Relaxed structures: Pna21 ZnGeN2(010) on Cm ScAl3N4(010) [wurtzite (11-20)]

2 cells of ZnGeN2(010) on 1 of ScAl3N4(010), with [100] along [001]; the film is strained by +2.8% and −2.4% in the plane and −0.1% along its normal. The learned potential PET-MAD placed the film on the substrate, for up to three pairs of terminations. DFT then relaxed up to 6 Å on each side of the interface, with the rest of the substrate held and the rest of the film rigid, and the same atoms of each slab alone.

The interface (36 Al, 24 Ge, 96 N, 12 Sc and 24 Zn atoms), relaxed in r2SCAN+rVV10:
192
Lattice="5.592 0 0 0.0003 10.1111 0 0 0 50.4" pbc="T T F"
Sc 2.716 4.989 6.646
N 4.553 9.406 6.727
N 4.642 4.471 6.93
N 2.858 1.934 7.013
N 2.779 6.927 7.007
Al 3.014 0.13 7.097
Al 4.407 7.66 7.131
Al 4.484 2.709 7.224
N 1.727 4.414 8.341
Sc 0.026 10.06 8.322
Al 5.574 5.096 8.42
N 0.006 2.033 8.518
Al 1.829 2.548 8.467
N 0.002 7.06 8.475
Al 1.869 7.601 8.463
N 2.005 9.515 8.46
Sc 2.772 5.04 9.999
N 4.581 9.48 9.999
Al 2.841 0.035 10.067
N 2.82 2.008 10.072
Al 4.686 2.615 10.108
N 4.776 4.523 10.064
N 2.784 7.117 10.086
Al 4.636 7.603 10.092
N 0.002 2.079 11.653
Al 1.863 2.544 11.653
N 1.758 4.414 11.653
Al 0.037 5.108 11.653
N 0.039 7.068 11.653
Al 1.907 7.681 11.653
N 1.998 9.583 11.653
Sc 0.002 10.11 11.653
Al 2.833 0.052 13.253
N 2.835 2.012 13.253
Al 4.702 2.625 13.253
N 4.794 4.527 13.253
Sc 2.797 5.054 13.253
N 2.798 7.134 13.253
Al 4.659 7.6 13.253
N 4.554 9.47 13.253
N 0.002 2.079 14.854
Al 1.863 2.544 14.854
N 1.758 4.414 14.854
Al 0.037 5.108 14.854
N 0.039 7.068 14.854
Al 1.907 7.681 14.854
N 1.998 9.583 14.854
Sc 0.002 10.11 14.854
Al 2.833 0.052 16.455
N 2.835 2.012 16.455
Al 4.702 2.625 16.455
N 4.794 4.527 16.455
Sc 2.797 5.054 16.455
N 2.798 7.134 16.455
Al 4.659 7.6 16.455
N 4.554 9.47 16.455
N 0.002 2.079 18.056
Al 1.863 2.544 18.056
N 1.758 4.414 18.056
Al 0.037 5.108 18.056
N 0.039 7.068 18.056
Al 1.907 7.681 18.056
N 1.998 9.583 18.056
Sc 0.002 10.11 18.056
Al 4.699 2.623 19.641
N 2.8 7.123 19.649
Al 4.657 7.603 19.643
Al 2.832 0.051 19.66
N 2.829 2.015 19.658
N 4.788 4.527 19.65
Sc 2.794 5.045 19.67
N 4.559 9.477 19.664
N 5.591 2.063 21.215
Al 1.848 2.542 21.249
Al 0.035 5.113 21.246
N 0.036 7.071 21.227
Al 1.902 7.66 21.245
N 1.768 4.42 21.3
N 1.995 9.571 21.268
Sc 5.59 10.1 21.278
Al 4.7 2.604 22.812
N 4.791 4.508 22.826
N 2.804 7.079 22.834
Al 4.65 7.595 22.824
Al 2.834 0.053 22.855
N 2.819 2.023 22.864
Sc 2.798 5.007 22.92
N 4.548 9.469 22.888
N 0.026 1.999 24.308
N 0.06 7.036 24.325
Al 1.79 2.535 24.429
Al 5.553 5.137 24.445
Al 1.853 7.607 24.389
N 1.996 9.508 24.454
Sc 5.557 10.075 24.535
N 1.73 4.431 24.63
N 4.503 4.613 25.912
N 2.619 1.893 26.04
Zn 4.649 2.591 25.971
N 2.616 6.954 26.036
Zn 4.644 7.583 26.016
Ge 2.759 0.009 26.059
Ge 2.738 5.075 26.061
N 4.464 9.576 26.155
N 1.836 9.482 27.53
Ge 1.85 2.579 27.62
N 1.898 4.427 27.566
Zn 5.541 5.069 27.592
Ge 1.838 7.633 27.614
Zn 5.535 0.056 27.683
N 0.054 2.069 27.712
N 0.063 7.078 27.732
N 2.856 2.031 29.092
N 2.855 7.103 29.088
Zn 2.75 0.015 29.227
Ge 4.647 2.578 29.204
Zn 2.759 5.09 29.249
Ge 4.652 7.627 29.204
N 4.687 4.421 29.318
N 4.676 9.468 29.352
N 5.454 1.891 30.725
N 5.452 6.944 30.729
Ge 5.502 0.043 30.842
Zn 1.803 2.551 30.791
Ge 5.501 5.097 30.83
Zn 1.801 7.607 30.792
N 1.705 4.569 30.913
N 1.706 9.625 30.913
N 4.5 4.568 32.319
N 4.5 9.624 32.319
Ge 2.701 0.039 32.407
Zn 4.591 2.55 32.434
Ge 2.701 5.094 32.407
Zn 4.591 7.606 32.434
N 2.651 1.889 32.511
N 2.651 6.945 32.511
N 1.892 4.418 33.927
N 1.892 9.473 33.927
Zn 5.544 0.03 34.006
Ge 1.843 2.57 34.03
Zn 5.544 5.086 34.006
Ge 1.844 7.626 34.03
N 0.047 2.045 34.122
N 0.047 7.1 34.122
N 2.844 2.045 35.523
N 2.845 7.101 35.523
Zn 2.749 0.03 35.637
Ge 4.64 2.571 35.615
Zn 2.749 5.086 35.637
Ge 4.64 7.626 35.615
N 4.688 4.419 35.715
N 4.688 9.475 35.715
N 5.447 1.889 37.135
N 5.448 6.944 37.135
Ge 5.498 0.038 37.236
Zn 1.795 2.551 37.21
Ge 5.498 5.093 37.236
Zn 1.795 7.607 37.21
N 1.705 4.569 37.323
N 1.706 9.625 37.323
N 4.5 4.568 38.729
N 4.5 9.624 38.729
Ge 2.701 0.039 38.817
Zn 4.591 2.55 38.844
Ge 2.701 5.094 38.817
Zn 4.591 7.606 38.844
N 2.651 1.889 38.921
N 2.651 6.945 38.921
N 1.899 4.425 40.345
N 1.899 9.481 40.345
Zn 5.55 0.03 40.37
Ge 1.846 2.576 40.429
Zn 5.55 5.085 40.37
Ge 1.847 7.632 40.429
N 0.045 2.047 40.523
N 0.046 7.103 40.523
N 2.846 2.047 41.933
N 2.846 7.103 41.933
Ge 4.634 2.556 42.035
Ge 4.634 7.612 42.035
Zn 2.782 0.042 42.113
N 4.666 4.404 42.137
Zn 2.782 5.097 42.113
N 4.667 9.46 42.137
Ge 0.205 0.129 43.339
Ge 0.205 5.184 43.339
N 5.486 1.871 43.512
Zn 1.692 2.686 43.475
N 5.486 6.926 43.512
Zn 1.692 7.742 43.475
N 1.779 4.559 43.78
N 1.779 9.614 43.78

The strained slab of Pna21 ZnGeN2(010) alone (24 Ge, 48 N and 24 Zn atoms), relaxed in r2SCAN+rVV10:
96
Lattice="5.592 0 0 0.0003 10.1111 0 0 0 32" pbc="T T F"
N 4.596 4.568 7.04
N 4.596 9.624 7.04
N 2.705 1.874 7.319
Zn 4.512 2.687 7.343
N 2.705 6.929 7.319
Zn 4.512 7.743 7.343
Ge 3.01 0.129 7.467
Ge 3.01 5.184 7.467
Zn 5.588 0.04 8.707
N 1.885 4.409 8.693
Zn 5.589 5.095 8.707
N 1.885 9.465 8.693
Ge 1.849 2.56 8.789
Ge 1.849 7.615 8.789
N 0.062 2.042 8.895
N 0.062 7.098 8.895
N 2.849 2.051 10.308
N 2.849 7.106 10.308
Zn 2.762 0.033 10.44
Ge 4.648 2.578 10.391
Zn 2.762 5.088 10.44
Ge 4.648 7.633 10.391
N 4.701 4.427 10.476
N 4.702 9.482 10.476
N 5.459 1.894 11.907
N 5.459 6.95 11.907
Ge 5.502 0.045 11.998
Zn 1.802 2.558 11.98
Ge 5.502 5.101 11.998
Zn 1.802 7.613 11.98
N 1.708 4.574 12.089
N 1.709 9.63 12.089
N 4.503 4.573 13.494
N 4.503 9.629 13.494
Ge 2.704 0.044 13.583
Zn 4.594 2.555 13.61
Ge 2.704 5.1 13.583
Zn 4.594 7.611 13.61
N 2.654 1.894 13.687
N 2.654 6.95 13.687
N 1.895 4.423 15.103
N 1.895 9.479 15.103
Zn 5.547 0.035 15.181
Ge 1.847 2.575 15.206
Zn 5.547 5.091 15.181
Ge 1.847 7.631 15.206
N 0.05 2.05 15.298
N 0.05 7.105 15.298
N 2.847 2.05 16.698
N 2.848 7.106 16.698
Zn 2.752 0.035 16.813
Ge 4.643 2.576 16.791
Zn 2.752 5.091 16.813
Ge 4.643 7.632 16.791
N 4.691 4.425 16.89
N 4.691 9.48 16.89
N 5.451 1.894 18.31
N 5.451 6.949 18.31
Ge 5.501 0.043 18.411
Zn 1.798 2.557 18.386
Ge 5.501 5.098 18.411
Zn 1.798 7.612 18.386
N 1.708 4.574 18.499
N 1.709 9.63 18.499
N 4.503 4.573 19.904
N 4.503 9.629 19.904
Ge 2.704 0.044 19.993
Zn 4.594 2.555 20.02
Ge 2.704 5.1 19.993
Zn 4.594 7.611 20.02
N 2.654 1.894 20.096
N 2.654 6.95 20.096
Zn 5.553 0.035 21.546
N 1.902 4.43 21.521
Zn 5.553 5.09 21.546
N 1.902 9.486 21.521
Ge 1.85 2.581 21.605
Ge 1.85 7.637 21.605
N 0.048 2.053 21.698
N 0.049 7.108 21.698
N 2.849 2.052 23.109
N 2.849 7.108 23.109
Ge 4.637 2.561 23.21
Ge 4.637 7.617 23.21
Zn 2.785 0.047 23.288
N 4.669 4.41 23.313
Zn 2.785 5.103 23.288
N 4.67 9.465 23.313
Ge 0.208 0.134 24.514
Ge 0.208 5.19 24.514
N 5.489 1.876 24.687
Zn 1.695 2.691 24.651
N 5.489 6.932 24.687
Zn 1.695 7.747 24.651
N 1.782 4.564 24.955
N 1.782 9.62 24.955

The interface (36 Al, 24 Ge, 96 N, 12 Sc and 24 Zn atoms), relaxed in r2SCAN+rVV10:
192
Lattice="5.592 0 0 0.0003 10.1111 0 0 0 50.4" pbc="T T F"
Sc 2.716 4.989 6.642
N 4.553 9.406 6.723
N 4.642 4.471 6.926
N 2.858 1.934 7.008
N 2.779 6.927 7.003
Al 3.014 0.13 7.092
Al 4.407 7.66 7.127
Al 4.484 2.709 7.219
N 1.727 4.414 8.336
Sc 0.026 10.06 8.318
Al 5.574 5.096 8.415
N 0.006 2.033 8.513
Al 1.829 2.548 8.463
N 0.002 7.06 8.47
Al 1.869 7.601 8.458
N 2.005 9.515 8.456
Sc 2.772 5.04 9.994
N 4.581 9.48 9.995
Al 2.841 0.035 10.062
N 2.82 2.008 10.067
Al 4.686 2.615 10.104
N 4.776 4.523 10.059
N 2.784 7.117 10.082
Al 4.636 7.603 10.088
N 0.002 2.079 11.648
Al 1.863 2.544 11.648
N 1.758 4.414 11.648
Al 0.037 5.108 11.648
N 0.039 7.068 11.648
Al 1.907 7.681 11.648
N 1.998 9.583 11.648
Sc 0.002 10.11 11.648
Al 2.833 0.052 13.249
N 2.835 2.012 13.249
Al 4.702 2.625 13.249
N 4.794 4.527 13.249
Sc 2.797 5.054 13.249
N 2.798 7.134 13.249
Al 4.659 7.6 13.249
N 4.554 9.47 13.249
N 0.002 2.079 14.85
Al 1.863 2.544 14.85
N 1.758 4.414 14.85
Al 0.037 5.108 14.85
N 0.039 7.068 14.85
Al 1.907 7.681 14.85
N 1.998 9.583 14.85
Sc 0.002 10.11 14.85
Al 2.833 0.052 16.451
N 2.835 2.012 16.451
Al 4.702 2.625 16.451
N 4.794 4.527 16.451
Sc 2.797 5.054 16.451
N 2.798 7.134 16.451
Al 4.659 7.6 16.451
N 4.554 9.47 16.451
N 0.002 2.079 18.051
Al 1.863 2.544 18.051
N 1.758 4.414 18.051
Al 0.037 5.108 18.051
N 0.039 7.068 18.051
Al 1.907 7.681 18.051
N 1.998 9.583 18.051
Sc 0.002 10.11 18.051
N 2.832 2.015 19.647
Al 4.7 2.622 19.638
N 2.801 7.122 19.636
Al 4.657 7.6 19.64
Al 2.834 0.052 19.653
N 4.787 4.528 19.655
Sc 2.792 5.045 19.665
N 4.562 9.476 19.664
N 0.003 2.063 21.211
Al 1.855 2.539 21.241
N 0.039 7.066 21.223
Al 1.907 7.66 21.231
N 1.767 4.417 21.297
Al 0.036 5.109 21.255
N 1.998 9.572 21.261
Sc 0.003 10.101 21.275
Al 2.842 0.056 22.846
N 2.831 2.018 22.831
Al 4.706 2.59 22.815
N 2.813 7.08 22.798
Al 4.657 7.584 22.822
N 4.799 4.5 22.863
Sc 2.801 5.014 22.911
N 4.56 9.464 22.899
N 0.048 1.973 24.302
N 0.074 7.032 24.325
Al 1.822 2.516 24.429
Al 1.884 7.594 24.385
Al 5.587 5.136 24.456
N 2.018 9.5 24.451
Sc 5.573 10.057 24.529
N 1.763 4.417 24.63
N 2.696 1.894 25.945
N 2.696 6.944 25.929
Zn 4.615 2.536 25.967
N 4.566 4.601 26.04
Zn 4.605 7.563 26.005
Ge 2.718 0.072 26.06
Ge 2.709 5.126 26.075
N 4.473 9.584 26.246
N 1.69 9.616 27.518
Zn 1.831 2.542 27.623
N 1.741 4.563 27.565
Ge 5.537 5.095 27.617
Zn 1.829 7.601 27.611
Ge 5.503 0.048 27.688
N 5.47 1.895 27.726
N 5.479 6.936 27.734
N 4.7 4.414 29.114
Zn 2.76 0.018 29.212
Ge 4.652 2.567 29.237
Zn 2.771 5.092 29.23
Ge 4.66 7.614 29.246
N 4.699 9.466 29.186
N 2.862 2.034 29.331
N 2.863 7.103 29.328
N 0.063 2.047 30.73
N 0.066 7.088 30.737
Ge 1.86 2.566 30.813
Zn 5.561 5.074 30.838
Ge 1.859 7.622 30.814
Zn 5.566 0.031 30.866
N 1.907 4.414 30.917
N 1.907 9.469 30.917
N 2.666 1.887 32.334
N 2.667 6.942 32.334
Ge 2.715 0.039 32.437
Zn 4.606 2.555 32.412
Ge 2.715 5.095 32.437
Zn 4.606 7.61 32.412
N 4.511 4.569 32.529
N 4.512 9.625 32.529
N 1.714 4.57 33.929
N 1.714 9.625 33.929
Ge 5.51 0.04 34.022
Zn 1.809 2.555 34.044
Ge 5.51 5.095 34.022
Zn 1.809 7.61 34.044
N 5.463 1.888 34.121
N 5.463 6.944 34.121
N 4.703 4.413 35.541
N 4.703 9.469 35.541
Zn 2.763 0.02 35.617
Ge 4.652 2.562 35.642
Zn 2.763 5.076 35.617
Ge 4.652 7.618 35.642
N 2.853 2.038 35.73
N 2.853 7.094 35.73
N 0.059 2.037 37.135
N 0.059 7.093 37.135
Ge 1.857 2.563 37.224
Ge 1.857 7.619 37.224
Zn 5.559 0.019 37.251
N 1.907 4.414 37.327
Zn 5.559 5.075 37.251
N 1.907 9.469 37.327
N 2.666 1.887 38.744
N 2.667 6.942 38.744
Ge 2.715 0.039 38.847
Zn 4.606 2.555 38.822
Ge 2.715 5.095 38.847
Zn 4.606 7.61 38.822
N 4.511 4.569 38.939
N 4.512 9.625 38.939
N 1.726 4.576 40.349
N 1.726 9.632 40.349
Ge 5.516 0.046 40.414
Zn 1.793 2.56 40.409
Ge 5.516 5.102 40.414
Zn 1.793 7.615 40.409
N 5.451 1.896 40.525
N 5.452 6.951 40.525
N 4.721 4.425 41.953
N 4.721 9.481 41.953
Zn 2.813 0.032 42.098
Ge 4.651 2.58 42.064
Zn 2.813 5.087 42.098
Ge 4.651 7.636 42.064
N 2.873 2.021 42.158
N 2.874 7.076 42.158
Ge 1.709 2.773 43.359
Ge 1.709 7.829 43.359
Zn 0.231 0.131 43.455
N 0.069 2.032 43.516
Zn 0.231 5.187 43.455
N 0.069 7.087 43.516
N 1.962 4.438 43.786
N 1.962 9.494 43.786

The strained slab of Pna21 ZnGeN2(010) alone (24 Ge, 48 N and 24 Zn atoms), relaxed in r2SCAN+rVV10:
96
Lattice="5.592 0 0 0.0003 10.1111 0 0 0 32" pbc="T T F"
N 2.621 1.92 7.051
N 2.621 6.976 7.051
N 4.509 4.562 7.327
N 4.509 9.617 7.327
Zn 4.369 2.652 7.359
Zn 4.369 7.707 7.36
Ge 2.862 0.245 7.456
Ge 2.862 5.301 7.457
Zn 1.766 2.563 8.725
N 1.704 4.554 8.684
Zn 1.767 7.618 8.725
N 1.704 9.61 8.684
Ge 5.517 0.055 8.77
Ge 5.518 5.11 8.771
N 5.455 1.899 8.89
N 5.455 6.954 8.89
N 4.717 4.427 10.316
N 4.717 9.483 10.315
Zn 2.783 0.032 10.41
Ge 4.651 2.578 10.419
Zn 2.784 5.088 10.41
Ge 4.651 7.634 10.419
N 2.851 2.05 10.483
N 2.851 7.105 10.484
N 0.063 2.045 11.902
N 0.063 7.101 11.902
Zn 5.563 0.031 12.015
Ge 1.858 2.569 11.976
Zn 5.563 5.087 12.015
Ge 1.858 7.625 11.976
N 1.907 4.419 12.084
N 1.907 9.474 12.084
N 2.666 1.892 13.5
N 2.667 6.947 13.5
Ge 2.715 0.044 13.603
Zn 4.606 2.56 13.579
Ge 2.715 5.1 13.603
Zn 4.606 7.615 13.579
N 4.511 4.574 13.695
N 4.512 9.63 13.695
N 1.714 4.575 15.095
N 1.714 9.63 15.095
Ge 5.51 0.045 15.188
Zn 1.809 2.56 15.21
Ge 5.51 5.1 15.188
Zn 1.809 7.615 15.21
N 5.463 1.893 15.287
N 5.463 6.949 15.287
N 4.703 4.418 16.707
N 4.703 9.474 16.707
Zn 2.763 0.025 16.783
Ge 4.652 2.567 16.808
Zn 2.763 5.081 16.783
Ge 4.652 7.623 16.808
N 2.853 2.043 16.896
N 2.853 7.099 16.896
N 0.059 2.042 18.302
N 0.059 7.098 18.302
Zn 5.559 0.024 18.417
Ge 1.857 2.568 18.39
Zn 5.559 5.08 18.417
Ge 1.857 7.624 18.39
N 1.907 4.419 18.494
N 1.907 9.474 18.494
N 2.666 1.892 19.91
N 2.667 6.947 19.91
Ge 2.715 0.044 20.013
Zn 4.606 2.56 19.988
Ge 2.715 5.1 20.013
Zn 4.606 7.615 19.988
N 4.511 4.574 20.105
N 4.512 9.63 20.105
N 1.726 4.581 21.515
N 1.726 9.637 21.515
Ge 5.516 0.052 21.58
Zn 1.793 2.565 21.576
Ge 5.516 5.107 21.58
Zn 1.793 7.62 21.576
N 5.451 1.901 21.692
N 5.452 6.956 21.692
N 4.721 4.43 23.12
N 4.721 9.486 23.12
Ge 4.651 2.585 23.231
Ge 4.651 7.641 23.231
Zn 2.813 0.037 23.264
N 2.873 2.026 23.325
Zn 2.813 5.092 23.264
N 2.874 7.081 23.325
Ge 1.709 2.778 24.525
Ge 1.709 7.833 24.525
Zn 0.231 0.136 24.621
Zn 0.231 5.192 24.621
N 0.069 2.037 24.683
N 0.069 7.092 24.683
N 1.962 4.443 24.952
N 1.962 9.499 24.952
